Crystal record: Ba4In5GaSi2 (Imm2)

Ba4In5GaSi2 was modelled from Ba2Ga3Si (P-6m2; itself a constructed crystal) by replacing 83.3% of the Ga by In in an ordered pattern.

The DFT code relaxed the cell in r2SCAN, with the DFT code's soft PAW datasets, plane waves to 500 eV, Gaussian smearing of 0.1 eV. A copy was also relaxed with the hybrid HSE06, PBEsol and the machine-learned potential PET-OMat-S.

Computing times, on virtual CPUs of a shared AMD EPYC server
Method | k-points | One run
r2SCAN | 7×7×7 | 2.9 min on 2 CPUs
PBEsol | 7×7×7 | 2.8 min on 1 CPU
HSE06 | 7×7×7 | 70 s on 16 CPUs
PET-OMat-S | n/a | under 1 s on 1 CPU
One run is the wall time to compute the 12-atom cell from scratch, at fixed geometry with those k-points, plus any analysis of its bands, orbitals and charges, which differs between methods.

A machine-learned potential finds that this structure, once disturbed, distorts and gains at least 6 meV per atom. HSE06 tends to make a metal's bands too wide and its moments too large, so a GGA is often nearer to measurement. The density of states is a broadened average over interpolated bands, and can be 20% or more from the value at the Fermi level itself.

The crystal is orthorhombic (Imm2). Its primitive cell in fractional coordinates:
a, b, c = 4.641, 8.124, 11.388 Å; α, β, γ = 110.9°, 101.76°, 90°
Si 0.2418 0.9081 0.4835
Si 0.7582 0.4246 0.5165
In 0 0.3342 0
In 0.7636 0.0957 0.5272
In 0.2364 0.5685 0.4728
In 0.5 0.1512 0
In 0 0.6799 0
Ga 0.5 0.8321 0
Ba 0.8708 0.8651 0.7416
Ba 0.3759 0.3844 0.7518
Ba 0.6241 0.6327 0.2482
Ba 0.1292 0.1235 0.2584

Method | Formation energy (eV/atom) | Volume per atom (Å³) | Density of states within 0.4 eV of E_F (states/eV per atom)
r2SCAN | −0.515 | 32.63 | 0.46
HSE06 | −0.437 | 32.64 | 0.39
PBEsol | −0.409 | 31.26 | 0.57
PET-OMat-S | −0.368 | 33.07 | n/a

It has no band gap in r2SCAN. It has none in HSE06 either.

At 0 K, PBEsol finds it unstable, with imaginary vibration at the zone centre (down to 32i cm⁻¹).